Relaxed crystal structures

CoNiSn (P63/mmc), relaxed in r2SCAN:
{"group": "P6_3/mmc", "cell": {"a": 4.274, "c": 5.213}, "sites": [["Ni", "2a", 0, 0, 0], ["Sn", "2c", "1/3", "2/3", 0.25], ["Co", "2d", "1/3", "2/3", 0.75]]}

Ti3VNi4Sn4 (P-43m), relaxed in r2SCAN:
{"group": "P-43m", "cell": {"a": 5.897}, "sites": [["V", "1a", 0, 0, 0], ["Ti", "3c", 0, 0.5, 0.5], ["Sn", "1b", 0.5, 0.5, 0.5], ["Sn", "3d", 0.5, 0, 0], ["Ni", "4e", 0.2501, 0.2501, 0.2501]]}

Sc2CoNi3Sn2 (Pn-3m), relaxed in PBEsol:
{"group": "Pn-3m", "origin": 1, "cell": {"a": 6.158}, "sites": [["Co", "2a", 0, 0, 0], ["Sc", "4b", 0.25, 0.25, 0.25], ["Sn", "4c", 0.75, 0.75, 0.75], ["Ni", "6d", 0, 0.5, 0.5]]}

Ni6InSn (P-6m2), relaxed in r2SCAN:
{"group": "P-6m2", "cell": {"a": 5.264, "c": 4.189}, "sites": [["Sn", "1c", "1/3", "2/3", 0], ["In", "1f", "2/3", "1/3", 0.5], ["Ni", "3j", 0.8425, 0.1575, 0], ["Ni", "3k", 0.1582, 0.8418, 0.5]]}

Ni2CoSn (Cmcm), relaxed in PBEsol:
{"group": "Cmcm", "cell": {"a": 5.213, "b": 9.127, "c": 4.171}, "sites": [["Sn", "4c", 0, 0.3329, 0.25], ["Co", "4c", 0, 0.8405, 0.25], ["Ni", "8g", 0.2366, 0.0787, 0.25]]}

Zr4CoNi5Sn4 (P-42m), relaxed in PBEsol:
{"group": "P-42m", "cell": {"a": 6.128, "c": 6.217}, "sites": [["Co", "1a", 0, 0, 0], ["Ni", "1d", 0.5, 0.5, 0], ["Ni", "2e", 0.5, 0, 0], ["Ni", "1c", 0, 0, 0.5], ["Ni", "1b", 0.5, 0.5, 0.5], ["Zr", "4n", 0.2494, 0.2494, 0.2606], ["Sn", "4n", 0.2509, 0.2509, 0.7496]]}

Ti3Co2Ni4Sn3 (P-3m1), relaxed in r2SCAN:
{"group": "P-3m1", "cell": {"a": 4.291, "c": 10.567}, "sites": [["Ti", "1a", 0, 0, 0], ["Ti", "2d", "1/3", "2/3", 0.335], ["Co", "2c", 0, 0, 0.2511], ["Ni", "2d", "1/3", "2/3", 0.0958], ["Ni", "2d", "1/3", "2/3", 0.5941], ["Sn", "1b", 0, 0, 0.5], ["Sn", "2d", "1/3", "2/3", 0.8399]]}

Ti8CoNi9Sn8 (P-42m), relaxed in r2SCAN:
{"group": "P-42m", "cell": {"a": 5.943, "c": 11.955}, "sites": [["Co", "1a", 0, 0, 0], ["Ni", "1d", 0.5, 0.5, 0], ["Ni", "2e", 0.5, 0, 0], ["Ni", "2g", 0, 0, 0.2523], ["Ni", "2h", 0.5, 0.5, 0.2568], ["Ni", "2f", 0.5, 0, 0.5], ["Ti", "4n", 0.2507, 0.2507, 0.1301], ["Ti", "4n", 0.251, 0.251, 0.6224], ["Sn", "4n", 0.2486, 0.2486, 0.377], ["Sn", "4n", 0.2521, 0.2521, 0.8682]]}

Ti4CoNi5Sn4 (I-42m), relaxed in PBEsol:
{"group": "I-42m", "cell": {"a": 5.943, "c": 12.007}, "sites": [["Co", "2a", 0, 0, 0], ["Ni", "2b", 0, 0, 0.5], ["Ni", "4c", 0, 0.5, 0], ["Ni", "4e", 0, 0, 0.2466], ["Ti", "8i", 0.2488, 0.2488, 0.1259], ["Sn", "8i", 0.2524, 0.2524, 0.8695]]}
